Relaxed structures from a DFT study of the etch step (*Ge)GeCl3 → *GeCl + GeCl2(g) (GeCl2 leaving; once the site has reacted with 2 HCl) on Ge(100)-(2×1), with one Cl on each dimer atom

They can include metastable forms and reference structures, such as a clean host or a free molecule. Learned potentials proposed many of the starting structures, and made any amorphous part.

A slab (Cl8Ge55H18), relaxed in r2SCAN+rVV10 with the first 32 atoms held:
81
Lattice="11.3135 0 0 0 11.3135 0 0 0 27.5" pbc="T T F"
H 3.676 0.848 6.005
H 9.331 0.846 6
H 4.809 1.98 6.005
H 10.467 1.982 6
H 0.846 3.674 6
H 6.505 3.676 6.005
H 1.982 4.811 6
H 7.637 4.809 6.005
H 3.674 6.503 6
H 9.333 6.505 6.005
H 4.811 7.639 6
H 10.465 7.637 6.005
H 0.848 9.333 6.005
H 6.503 9.331 6
H 1.98 10.465 6.005
H 7.639 10.467 6
Ge 2.828 0 6.937
Ge 8.485 0 6.937
Ge 0 2.828 6.937
Ge 5.657 2.828 6.937
Ge 2.828 5.657 6.937
Ge 8.485 5.657 6.937
Ge 0 8.485 6.937
Ge 5.657 8.485 6.937
Ge 1.414 1.414 8.351
Ge 7.071 1.414 8.351
Ge 4.243 4.243 8.351
Ge 9.899 4.243 8.351
Ge 1.414 7.071 8.351
Ge 7.071 7.071 8.351
Ge 4.243 9.899 8.351
Ge 9.899 9.899 8.351
Ge 0.013 5.639 9.742
Ge 8.468 8.505 9.75
Ge 5.665 0.015 9.783
Ge 11.296 0.016 9.758
Ge 2.822 2.837 9.757
Ge 8.504 2.799 9.761
Ge 5.635 5.674 9.751
Ge 2.851 8.457 9.757
Ge 7.077 4.254 11.085
Ge 9.917 7.083 11.082
Ge 1.425 9.898 11.088
Ge 9.893 1.399 11.248
Ge 4.26 1.478 11.177
Ge 1.385 4.207 11.195
Ge 4.241 7.053 11.242
Ge 7.074 9.905 11.221
Ge 8.512 5.649 12.427
Ge 0 8.5 12.474
Ge 2.833 11.302 12.476
Ge 5.693 2.941 12.584
Ge 2.759 5.629 12.63
Ge 0.006 2.8 12.694
Ge 5.687 8.476 12.657
Ge 8.478 11.297 12.704
Ge 7.207 7.037 13.914
Ge 1.408 1.248 14.03
Ge 7.014 1.472 14.018
Ge 9.846 4.301 13.963
Ge 1.344 7.1 13.975
Ge 9.964 9.831 14.047
Ge 4.213 9.929 13.975
Ge 4.049 4.115 14.061
H 6.443 6.074 14.809
Ge 10.792 6.16 15.243
Ge 9.015 7.945 15.239
Ge 2.374 8.92 15.211
Ge 5.14 0.483 15.255
Ge 3.257 2.153 15.284
Ge 0.567 10.658 15.314
Ge 8.315 3.025 15.35
Cl 4.497 5.363 15.815
H 7.438 3.907 16.246
Cl 9.588 1.848 16.637
Cl 2.953 8.39 17.213
Cl 5.698 0.007 17.278
Cl 2.74 2.637 17.308
Cl 11.296 5.599 17.259
Cl 8.4 8.406 17.25
Cl 0.326 10.872 17.443
